Relaxed structures from a DFT study of these cases:
- a regular Si-Si bond with added H near the interface of SiO2 on Si(001) (model 2)
- a regular Si-Si bond near the interface of SiO2 on Si(001) (model 2)

They can include metastable forms and reference structures, such as a clean host or a free molecule. Learned potentials proposed many of the starting structures, and made any amorphous part.

A periodic cell (H7O84Si167, net moment 1 μB), relaxed in r2SCAN:
258
Lattice="12.1738 0 0 0 12.1738 0 0.0833 -0.0539 29.9199" pbc="T T T"
H 12.126 8.18 0.058
Si 9.07 6.949 0.207
Si 7.026 10.746 0.537
Si 4.108 5.247 0.669
O 7.852 7.932 0.661
Si 0.936 0.406 0.815
O 8.607 5.575 0.927
H 3.527 1.231 1.119
Si 10.063 3.007 1.089
O 3.865 6.798 1.061
Si 11.166 7.754 1.091
O 2.045 11.42 1.142
Si 4.912 1.759 1.219
Si 0.026 4.095 1.218
Si 10.91 11.641 1.255
Si 7.316 8.841 1.937
O 2.985 9.098 1.887
Si 6.147 0.052 2.211
Si 8.736 4.589 2.23
Si 1.135 2.332 2.296
Si 4.737 3.757 2.371
Si 3.541 7.648 2.417
Si 9.923 1.147 2.479
Si 12.056 6.066 2.463
Si 10.994 9.654 2.464
Si 2.513 10.562 2.455
Si 6.74 4.271 3.533
Si 5.589 8 3.508
Si 7.932 0.658 3.631
Si 9.031 9.185 3.618
Si 4.354 11.495 3.615
Si 2.958 3.002 3.681
Si 1.796 6.673 3.706
Si 10.274 5.455 3.821
Si 0.636 10.22 3.828
Si 11.649 1.809 3.874
Si 6.131 6.125 4.896
Si 3.68 1.161 4.978
Si 7.313 2.474 4.987
Si 9.639 7.347 5.043
Si 4.941 9.715 5.018
Si 8.491 10.991 5.015
Si 2.393 4.834 5.054
Si 0.049 12.103 5.13
Si 10.973 3.651 5.158
Si 1.223 8.428 5.169
Si 5.495 1.824 6.348
Si 4.295 5.476 6.309
Si 1.896 0.559 6.419
Si 9.113 3.029 6.426
Si 7.857 6.701 6.405
Si 11.501 7.884 6.433
Si 3.105 9.092 6.404
Si 6.707 10.361 6.409
Si 10.333 11.535 6.401
Si 0.618 4.264 6.488
Si 6.103 0.014 7.749
Si 4.894 3.653 7.711
Si 3.684 7.269 7.745
Si 9.737 1.186 7.763
Si 1.25 2.391 7.774
Si 8.503 4.87 7.764
Si 12.143 6.085 7.817
Si 7.28 8.529 7.769
Si 10.935 9.725 7.78
Si 2.486 10.917 7.777
Si 7.927 0.588 9.13
Si 11.581 1.765 9.12
Si 3.082 3.026 9.103
Si 6.694 4.247 9.129
Si 1.836 6.711 9.118
Si 5.467 7.915 9.136
Si 9.106 9.12 9.127
Si 0.619 10.33 9.111
Si 4.297 11.567 9.126
Si 10.319 5.458 9.155
Si 2.466 4.864 10.435
Si 3.673 1.2 10.496
Si 7.301 2.403 10.488
Si 10.944 3.591 10.458
Si 6.104 6.096 10.479
Si 9.723 7.315 10.488
Si 1.222 8.532 10.501
Si 4.873 9.752 10.499
Si 8.525 10.941 10.503
Si 12.191 12.122 10.52
Si 0.63 4.217 11.746
Si 9.134 2.983 11.848
Si 4.277 5.479 11.815
Si 11.541 7.931 11.849
Si 1.862 0.557 11.875
Si 5.49 1.791 11.874
Si 7.91 6.737 11.859
Si 3.034 9.185 11.862
Si 6.696 10.36 11.86
Si 10.36 11.488 11.889
Si 1.258 2.433 13.136
Si 8.515 4.865 13.133
Si 12.152 6.031 13.06
Si 3.673 7.332 13.129
Si 9.716 1.134 13.221
Si 4.914 3.66 13.179
Si 7.346 8.59 13.244
Si 10.964 9.693 13.346
Si 6.034 12.125 13.272
Si 2.425 10.937 13.351
Si 1.785 6.738 14.365
Si 11.604 1.805 14.454
Si 3.086 3.039 14.501
Si 10.333 5.492 14.535
Si 5.484 7.955 14.505
Si 7.873 0.511 14.606
Si 6.741 4.28 14.55
Si 9.133 9.107 14.745
Si 0.59 10.34 14.771
Si 4.261 11.498 14.754
H 11.208 6.763 15.258
Si 2.508 4.976 15.684
Si 10.973 3.605 15.797
Si 6.239 6.192 15.839
Si 7.395 2.441 15.859
Si 12.145 0.145 16.018
Si 3.66 1.281 15.964
Si 9.267 7.054 16.035
Si 1.151 8.347 15.979
Si 4.852 9.567 16.119
Si 8.487 10.968 16.163
O 7.693 6.698 16.534
Si 0.602 4.482 16.971
Si 4.151 6.022 17.044
Si 11.437 7.255 17.103
Si 5.556 1.987 17.202
Si 9.344 2.603 17.192
Si 10.096 0.273 17.252
Si 1.788 0.904 17.346
Si 3.194 8.23 17.295
Si 6.739 9.956 17.549
O 12.122 5.853 17.621
O 5.301 3.338 18.074
H 2.16 11.945 18.232
O 6.013 0.854 18.265
Si 1.45 2.986 18.522
O 11.333 8.099 18.492
O 9.132 3.37 18.653
Si 4.246 4.391 18.71
O 2.993 8.543 18.901
Si 6.013 11.607 19.023
O 2.882 3.578 19.061
O 9.889 10.164 19.183
Si 7.278 8.383 19.348
O 8.833 7.839 19.407
Si 10.479 11.653 19.411
O 6.25 7.114 19.494
Si 10.243 8.638 19.531
O 4.52 11.369 19.621
O 0.454 2.899 19.799
O 12.05 11.673 19.865
O 4.865 4.931 20.103
Si 8.893 3.209 20.252
O 7.054 11.695 20.267
O 7.878 1.981 20.507
Si 2.935 8.333 20.508
H 7.065 9.192 20.57
O 9.638 0.074 20.665
Si 5.374 6.362 20.653
O 2.319 0.031 20.804
O 1.441 7.903 20.949
Si 8.107 0.47 21.034
O 10.298 2.884 20.978
O 8.234 4.504 20.975
O 4.069 7.27 20.994
O 10.972 8.645 20.965
Si 3.647 11.275 20.974
Si 11.882 2.734 21.214
O 3.236 9.74 21.227
Si 0.744 12.091 21.182
Si 12.19 7.893 21.719
O 0.148 1.29 21.79
O 11.715 6.353 21.797
O 6.304 6 21.939
O 4.552 11.735 22.223
O 0.131 3.834 22.302
Si 7.336 4.794 22.308
O 0.657 10.953 22.299
H 7.921 0.352 22.482
O 6.585 3.42 22.756
Si 12.014 5.274 22.948
O 0.1 8.608 23.182
O 8.25 5.231 23.579
Si 12.219 10.185 23.563
O 1.157 5.782 23.713
Si 4.591 0.014 23.768
O 4.958 1.581 23.761
O 10.711 10.739 23.788
O 10.82 5.293 24.02
Si 6.113 2.642 24.1
O 3.134 11.912 24.417
Si 9.426 4.788 24.61
O 5.704 11.398 24.619
O 9.543 3.173 24.72
O 7.329 1.844 24.831
O 8.203 10.644 24.764
O 0.963 10.471 24.875
O 3.242 5.217 25.015
O 5.616 6.352 24.962
O 6.322 8.88 24.95
Si 9.725 11.093 25.021
O 5.497 3.743 25.099
O 9.669 0.536 25.228
Si 1.657 5.4 25.186
Si 6.724 10.394 25.343
Si 8.835 1.912 25.437
Si 4.748 5.098 25.506
Si 2.384 10.968 25.487
O 0.981 3.973 25.604
Si 6.052 7.604 25.885
O 3.319 9.704 25.875
O 9.202 5.455 26.072
O 1.282 6.616 26.194
O 10.3 10.175 26.221
O 2.919 2.448 26.557
O 7.386 7.252 26.727
O 0.456 1.553 26.815
Si 1.384 2.906 26.764
O 4.861 7.909 26.934
O 2.147 11.744 26.883
O 8.774 2.231 27.019
O 6.67 10.543 26.974
O 4.728 5.163 27.123
H 3.631 2.651 27.174
Si 8.281 6.025 27.274
Si 3.732 8.998 27.282
O 12.017 8.5 27.492
Si 1.093 7.43 27.584
Si 11.125 9.871 27.566
Si 0.902 0.226 27.668
O 7.306 4.816 27.762
O 12 11.208 27.848
O 2.425 8.299 27.925
O 5.433 2.919 28.081
O 1.147 3.692 28.142
Si 5.772 4.512 28.155
O 5.505 0.297 28.264
O 4.415 10.059 28.314
Si 5.832 10.869 28.352
O 9.281 0.15 28.492
Si 8.878 1.719 28.532
O 9.159 6.588 28.52
O 0.923 6.279 28.731
O 10.002 9.782 28.758
Si 5.865 1.676 29.041
O 1.274 0.738 29.164
O 7.459 1.822 29.295
Si 1.313 4.787 29.296
O 9.881 2.644 29.398
O 5.495 5.126 29.616
Si 9.391 11.09 29.58
O 2.884 4.72 29.751

A periodic cell (H7O84Si167, charge +1), relaxed in r2SCAN:
258
Lattice="12.1738 0 0 0 12.1738 0 0.0833 -0.0539 29.9199" pbc="T T T"
H 12.136 8.207 0.068
Si 9.074 6.96 0.21
Si 7.003 10.748 0.55
Si 4.126 5.277 0.69
O 7.864 7.939 0.692
Si 0.957 0.395 0.774
O 8.625 5.58 0.929
Si 10.061 3.013 1.083
O 3.924 6.831 1.09
Si 11.175 7.768 1.096
H 3.533 1.248 1.166
Si 4.921 1.774 1.241
Si 0.025 4.103 1.226
O 2.066 11.429 1.158
Si 10.916 11.644 1.236
O 3.016 9.123 1.916
Si 7.327 8.857 1.96
Si 6.159 0.069 2.231
Si 8.75 4.604 2.238
Si 1.152 2.336 2.274
Si 4.754 3.779 2.386
Si 3.571 7.674 2.443
Si 9.942 1.154 2.476
Si 12.072 6.082 2.467
Si 11.013 9.672 2.471
Si 2.532 10.586 2.478
Si 6.756 4.301 3.55
Si 5.611 8.031 3.545
Si 7.95 0.682 3.643
Si 9.051 9.218 3.634
Si 4.37 11.525 3.643
Si 2.966 3.024 3.683
Si 1.814 6.696 3.715
Si 10.291 5.481 3.827
Si 0.652 10.244 3.844
Si 11.671 1.824 3.865
Si 6.156 6.154 4.922
Si 3.697 1.197 4.997
Si 7.332 2.505 5.002
Si 8.517 11.024 5.036
Si 2.414 4.861 5.063
Si 9.665 7.377 5.054
Si 4.967 9.751 5.05
Si 0.072 12.133 5.144
Si 11.001 3.674 5.155
Si 1.248 8.454 5.184
Si 4.314 5.511 6.327
Si 1.914 0.596 6.44
Si 5.511 1.869 6.371
Si 9.141 3.066 6.433
Si 7.887 6.741 6.424
Si 11.525 7.919 6.448
Si 3.128 9.126 6.429
Si 6.735 10.406 6.437
Si 10.359 11.576 6.425
Si 0.637 4.3 6.496
Si 4.911 3.701 7.743
Si 6.133 0.066 7.775
Si 9.767 1.236 7.783
Si 1.271 2.437 7.793
Si 8.54 4.909 7.776
Si 12.171 6.122 7.833
Si 3.712 7.305 7.772
Si 7.316 8.572 7.792
Si 10.967 9.764 7.8
Si 2.513 10.956 7.801
Si 11.605 1.827 9.147
Si 3.087 3.088 9.136
Si 6.731 4.293 9.142
Si 1.859 6.753 9.143
Si 0.647 10.373 9.138
Si 4.325 11.618 9.147
Si 7.96 0.65 9.157
Si 10.351 5.504 9.177
Si 5.505 7.954 9.157
Si 9.142 9.168 9.156
Si 0.048 0.006 10.53
Si 3.701 1.262 10.51
Si 7.345 2.469 10.521
Si 10.977 3.654 10.501
Si 2.466 4.923 10.491
Si 6.157 6.137 10.501
Si 9.762 7.361 10.517
Si 1.253 8.575 10.531
Si 4.913 9.798 10.512
Si 8.566 11.001 10.525
Si 0.62 4.313 11.838
Si 4.326 5.516 11.822
Si 1.882 0.634 11.882
Si 5.522 1.853 11.883
Si 9.17 3.063 11.898
Si 7.963 6.774 11.899
Si 11.571 7.987 11.889
Si 3.08 9.232 11.877
Si 6.737 10.413 11.875
Si 10.397 11.571 11.913
Si 3.752 7.373 13.128
Si 1.287 2.503 13.172
Si 4.958 3.712 13.207
Si 8.578 4.936 13.23
Si 12.139 6.136 13.199
Si 6.062 0.011 13.268
Si 9.765 1.216 13.258
Si 7.394 8.638 13.257
Si 2.464 11.012 13.333
Si 11.001 9.77 13.356
Si 1.884 6.743 14.358
Si 11.646 1.897 14.515
Si 3.135 3.077 14.521
Si 5.552 7.996 14.53
Si 7.895 0.584 14.595
Si 6.782 4.322 14.595
Si 10.353 5.547 14.68
Si 0.634 10.435 14.749
Si 4.282 11.574 14.741
Si 9.155 9.258 14.771
Si 2.595 5.008 15.714
Si 7.438 2.472 15.888
Si 11.036 3.681 15.926
Si 6.336 6.247 15.876
Si 1.357 8.445 15.861
Si 12.178 0.198 16.035
Si 3.696 1.328 15.995
Si 9.326 7.253 16.037
Si 4.873 9.648 16.076
Si 8.479 11.07 16.168
O 7.841 6.749 16.552
Si 0.731 4.524 17.063
Si 4.239 6.068 17.074
Si 10.113 0.313 17.235
Si 5.6 2.03 17.235
Si 9.374 2.628 17.242
Si 3.314 8.279 17.291
Si 1.827 0.902 17.375
Si 12.161 7.499 17.455
Si 6.687 10.074 17.509
O 10.388 7.612 17.574
O 0.276 5.951 17.814
O 5.411 3.443 18.024
H 2.222 11.923 18.222
O 5.967 0.957 18.394
Si 1.527 2.962 18.579
H 0.27 8.341 18.622
O 9.112 3.347 18.709
Si 4.31 4.406 18.717
O 10.278 9.956 18.776
O 3.056 8.551 18.896
O 2.999 3.508 19.03
Si 5.972 11.658 19.044
Si 10.059 8.414 19.108
Si 7 8.474 19.31
Si 10.571 11.494 19.262
O 6.101 7.115 19.441
O 8.556 7.983 19.378
O 4.492 11.323 19.617
O 12.12 11.653 19.743
O 0.604 2.928 19.908
O 4.866 4.897 20.147
Si 8.946 3.13 20.311
O 10.98 8.041 20.349
O 7.013 11.643 20.286
Si 2.933 8.302 20.501
H 6.702 9.231 20.544
O 9.633 11.824 20.544
O 8.072 1.805 20.575
Si 5.343 6.342 20.676
O 2.326 -0.001 20.825
O 1.425 7.827 20.84
Si 8.203 0.262 21.027
O 10.394 2.889 20.968
O 8.22 4.386 21.027
O 4.032 7.231 21.039
Si 3.645 11.233 20.99
Si 0.741 12.027 21.12
O 3.198 9.703 21.241
Si 11.957 2.69 21.273
Si 12.113 7.669 21.459
O 11.794 6.114 21.699
O 0.118 1.191 21.761
O 6.337 5.996 21.911
O 0.563 10.834 22.156
O 4.581 11.691 22.213
Si 7.298 4.739 22.329
H 8.096 0.106 22.477
O 0.18 3.687 22.464
O 6.488 3.392 22.752
O 11.932 8.53 22.826
Si 12.025 5.176 22.985
Si 12.101 10.051 23.398
O 8.191 5.171 23.611
O 10.653 10.692 23.742
Si 4.55 -0.043 23.769
O 4.896 1.531 23.794
O 1.117 5.781 23.759
O 10.766 5.275 23.971
Si 6.054 2.603 24.108
O 3.064 11.784 24.319
Si 9.399 4.757 24.619
O 5.654 11.365 24.649
O 9.533 3.143 24.727
O 0.946 10.197 24.662
O 7.305 1.823 24.801
O 8.166 10.618 24.762
O 3.212 5.19 25.041
O 5.582 6.33 24.966
O 6.289 8.856 24.963
Si 9.693 11.06 25
O 5.454 3.708 25.113
O 9.643 0.505 25.2
Si 1.633 5.398 25.229
Si 8.807 1.881 25.428
Si 6.693 10.368 25.36
Si 2.287 10.821 25.361
Si 4.723 5.075 25.521
O 0.946 3.981 25.659
O 3.259 9.622 25.845
Si 6.022 7.578 25.897
O 9.198 5.44 26.077
O 1.27 6.634 26.211
O 10.291 10.148 26.193
O 2.875 2.365 26.546
O 7.364 7.225 26.725
O 1.958 11.648 26.705
O 0.4 1.559 26.842
Si 1.363 2.886 26.791
O 8.739 2.196 27.01
O 4.838 7.892 26.954
O 6.658 10.528 26.989
H 3.61 2.616 27.116
O 4.719 5.152 27.136
Si 8.272 6.011 27.28
Si 3.698 8.981 27.277
O 11.989 8.5 27.506
Si 0.845 0.189 27.624
Si 1.067 7.434 27.607
Si 11.074 9.857 27.568
O 7.302 4.797 27.766
O 11.912 11.213 27.871
O 2.4 8.298 27.957
O 5.415 2.914 28.092
O 1.211 3.668 28.182
Si 5.767 4.502 28.167
O 5.493 0.295 28.275
O 4.373 10.078 28.274
Si 5.803 10.865 28.355
O 9.255 0.145 28.503
Si 8.858 1.715 28.534
O 9.143 6.594 28.522
O 0.889 6.266 28.734
O 9.94 9.767 28.747
O 1.328 0.653 29.108
Si 5.851 1.674 29.054
O 7.445 1.829 29.305
Si 1.319 4.792 29.316
O 9.868 2.645 29.393
O 5.5 5.13 29.623
Si 9.364 11.083 29.585
O 2.881 4.779 29.795

A periodic cell (H7O84Si167, charge +1), relaxed in r2SCAN:
258
Lattice="12.1738 0 0 0 12.1738 0 0.0833 -0.0539 29.9199" pbc="T T T"
H 12.131 8.179 0.055
Si 9.073 6.952 0.206
Si 7.029 10.748 0.534
Si 4.111 5.248 0.665
O 7.857 7.937 0.659
Si 0.938 0.406 0.811
O 8.606 5.58 0.93
H 3.53 1.23 1.121
Si 10.065 3.008 1.083
O 3.868 6.799 1.057
Si 11.169 7.755 1.087
O 2.048 11.421 1.141
Si 4.915 1.76 1.216
Si 0.028 4.096 1.212
Si 10.912 11.643 1.252
Si 7.319 8.844 1.934
O 2.989 9.098 1.887
Si 6.151 0.053 2.208
Si 8.737 4.588 2.227
Si 1.137 2.333 2.291
Si 4.739 3.758 2.368
Si 3.544 7.648 2.412
Si 9.925 1.149 2.476
Si 12.058 6.066 2.458
Si 10.998 9.655 2.46
Si 2.517 10.563 2.451
Si 6.742 4.269 3.53
Si 5.592 7.998 3.502
Si 7.934 0.659 3.63
Si 9.036 9.186 3.615
Si 4.358 11.495 3.611
Si 2.96 3.002 3.675
Si 1.798 6.672 3.7
Si 10.278 5.454 3.817
Si 0.639 10.221 3.825
Si 11.652 1.81 3.869
Si 6.133 6.123 4.891
Si 3.681 1.161 4.971
Si 7.312 2.474 4.985
Si 2.395 4.834 5.047
Si 9.642 7.347 5.038
Si 4.943 9.711 5.011
Si 8.496 10.991 5.013
Si 0.052 12.104 5.125
Si 10.977 3.651 5.153
Si 1.225 8.427 5.163
Si 5.491 1.825 6.345
Si 4.295 5.476 6.303
Si 1.898 0.559 6.415
Si 9.116 3.029 6.421
Si 7.86 6.7 6.399
Si 11.504 7.883 6.428
Si 3.107 9.09 6.398
Si 6.709 10.357 6.4
Si 10.34 11.536 6.399
Si 0.621 4.266 6.482
Si 6.1 0.008 7.735
Si 4.887 3.655 7.71
Si 3.684 7.267 7.74
Si 9.743 1.188 7.758
Si 1.254 2.394 7.768
Si 8.506 4.869 7.758
Si 12.147 6.085 7.812
Si 7.284 8.527 7.762
Si 10.943 9.724 7.777
Si 2.488 10.915 7.77
Si 7.925 0.578 9.109
Si 11.588 1.772 9.116
Si 3.074 3.032 9.11
Si 6.695 4.242 9.118
Si 10.324 5.455 9.149
Si 1.838 6.71 9.117
Si 5.469 7.913 9.126
Si 9.112 9.117 9.12
Si 0.627 10.327 9.11
Si 4.297 11.566 9.117
Si 3.671 1.198 10.487
Si 7.294 2.385 10.463
Si 10.949 3.594 10.461
Si 2.449 4.869 10.451
Si 6.105 6.093 10.466
Si 9.733 7.313 10.481
Si 1.233 8.53 10.504
Si 4.875 9.75 10.488
Si 8.531 10.94 10.49
Si 12.201 12.127 10.507
Si 9.123 2.951 11.813
Si 0.61 4.238 11.783
Si 4.284 5.475 11.809
Si 7.918 6.723 11.84
Si 11.547 7.936 11.847
Si 6.699 10.363 11.842
Si 1.864 0.561 11.871
Si 5.49 1.779 11.861
Si 3.05 9.183 11.867
Si 10.367 11.502 11.869
Si 1.251 2.433 13.141
Si 8.505 4.824 13.085
Si 12.14 6.068 13.113
Si 3.701 7.326 13.135
Si 9.722 1.132 13.215
Si 4.899 3.644 13.165
Si 7.36 8.587 13.211
Si 10.989 9.718 13.32
Si 2.437 10.944 13.347
Si 6.039 12.12 13.265
Si 10.293 5.391 14.448
Si 1.814 6.731 14.37
Si 11.605 1.792 14.462
Si 3.086 3.021 14.501
Si 6.753 4.224 14.513
Si 5.528 7.976 14.515
Si 7.88 0.505 14.594
Si 9.125 9.188 14.701
Si 0.6 10.359 14.764
Si 4.271 11.5 14.752
Si 2.513 4.958 15.68
Si 10.977 3.591 15.804
Si 6.189 6.126 15.767
Si 9.569 7.149 15.809
Si 7.405 2.417 15.861
Si 1.206 8.367 15.946
Si 12.15 0.145 16.036
Si 3.666 1.274 15.973
Si 4.874 9.579 16.131
Si 8.491 10.993 16.181
O 7.896 6.589 16.536
Si 0.613 4.475 16.983
Si 4.15 6.027 17.048
Si 11.587 7.313 17.129
Si 5.563 1.984 17.202
Si 9.347 2.599 17.202
Si 10.105 0.272 17.279
Si 3.22 8.246 17.297
Si 1.798 0.899 17.36
H 7.982 6.331 17.47
O 12.16 5.869 17.631
Si 6.748 9.983 17.567
O 5.332 3.36 18.046
H 2.164 11.938 18.245
O 6.008 0.87 18.287
Si 1.469 2.981 18.537
O 11.359 8.157 18.484
O 9.106 3.411 18.638
Si 4.272 4.39 18.706
O 2.993 8.542 18.896
O 2.91 3.579 19.048
Si 6.007 11.624 19.048
O 9.85 10.158 19.223
O 8.847 7.809 19.315
Si 7.303 8.418 19.367
Si 10.464 11.645 19.441
O 6.282 7.136 19.492
Si 10.245 8.636 19.53
O 4.513 11.366 19.624
O 0.493 2.907 19.824
O 12.038 11.647 19.873
O 4.905 4.944 20.082
Si 8.894 3.22 20.245
O 7.046 11.703 20.291
O 7.884 1.987 20.485
Si 2.933 8.333 20.508
H 7.169 9.193 20.618
O 9.629 0.075 20.691
Si 5.394 6.373 20.654
O 2.309 0.022 20.799
O 10.311 2.883 20.935
O 1.436 7.901 20.935
O 8.24 4.513 20.973
O 4.08 7.272 20.973
O 10.953 8.596 20.965
Si 3.64 11.275 20.983
Si 8.099 0.487 21.052
Si 11.888 2.726 21.222
O 3.238 9.736 21.226
Si 0.737 12.074 21.189
Si 12.191 7.87 21.723
O 0.132 1.272 21.784
O 11.734 6.325 21.788
O 6.322 6.013 21.934
O 4.548 11.739 22.223
O 0.116 3.81 22.327
Si 7.345 4.797 22.316
O 0.659 10.931 22.297
H 7.906 0.395 22.499
O 6.587 3.425 22.748
Si 12.02 5.261 22.961
O 0.096 8.594 23.177
O 8.26 5.232 23.58
Si 12.219 10.171 23.57
O 1.168 5.773 23.71
Si 4.593 0.017 23.773
O 4.965 1.582 23.754
O 10.713 10.729 23.786
O 10.823 5.305 24.025
Si 6.118 2.643 24.098
O 3.134 11.91 24.414
Si 9.433 4.788 24.619
O 5.709 11.398 24.614
O 9.553 3.173 24.715
O 7.34 1.846 24.817
O 8.205 10.646 24.759
O 6.327 8.88 24.947
O 0.971 10.457 24.872
O 3.251 5.215 25.011
O 5.622 6.352 24.958
Si 9.728 11.091 25.021
O 5.506 3.745 25.094
O 9.677 0.535 25.217
Si 1.666 5.398 25.189
Si 6.728 10.394 25.342
Si 8.843 1.911 25.433
Si 4.755 5.099 25.506
Si 2.389 10.964 25.488
O 0.986 3.972 25.602
Si 6.058 7.604 25.884
O 3.328 9.704 25.873
O 9.207 5.453 26.077
O 1.288 6.618 26.188
O 10.304 10.174 26.22
O 2.925 2.45 26.547
O 7.392 7.252 26.724
O 0.459 1.551 26.811
Si 1.389 2.904 26.761
O 4.866 7.907 26.932
O 2.148 11.741 26.88
O 8.776 2.228 27.013
O 6.673 10.544 26.972
O 4.735 5.164 27.122
H 3.633 2.638 27.172
Si 8.284 6.026 27.277
Si 3.737 8.996 27.282
O 12.02 8.499 27.488
Si 1.097 7.43 27.581
Si 11.128 9.869 27.566
Si 0.903 0.225 27.666
O 7.311 4.815 27.763
O 12.002 11.208 27.846
O 2.429 8.298 27.922
O 5.436 2.919 28.078
O 1.155 3.687 28.14
Si 5.777 4.511 28.155
O 5.505 0.296 28.261
O 4.419 10.056 28.314
Si 5.833 10.869 28.35
O 9.285 0.147 28.488
Si 8.88 1.717 28.528
O 9.163 6.59 28.521
O 0.925 6.276 28.725
O 10.005 9.78 28.758
Si 5.868 1.675 29.038
O 1.277 0.738 29.161
O 7.462 1.818 29.292
Si 1.318 4.786 29.291
O 9.883 2.643 29.394
O 5.5 5.124 29.616
Si 9.394 11.09 29.576
O 2.887 4.719 29.751
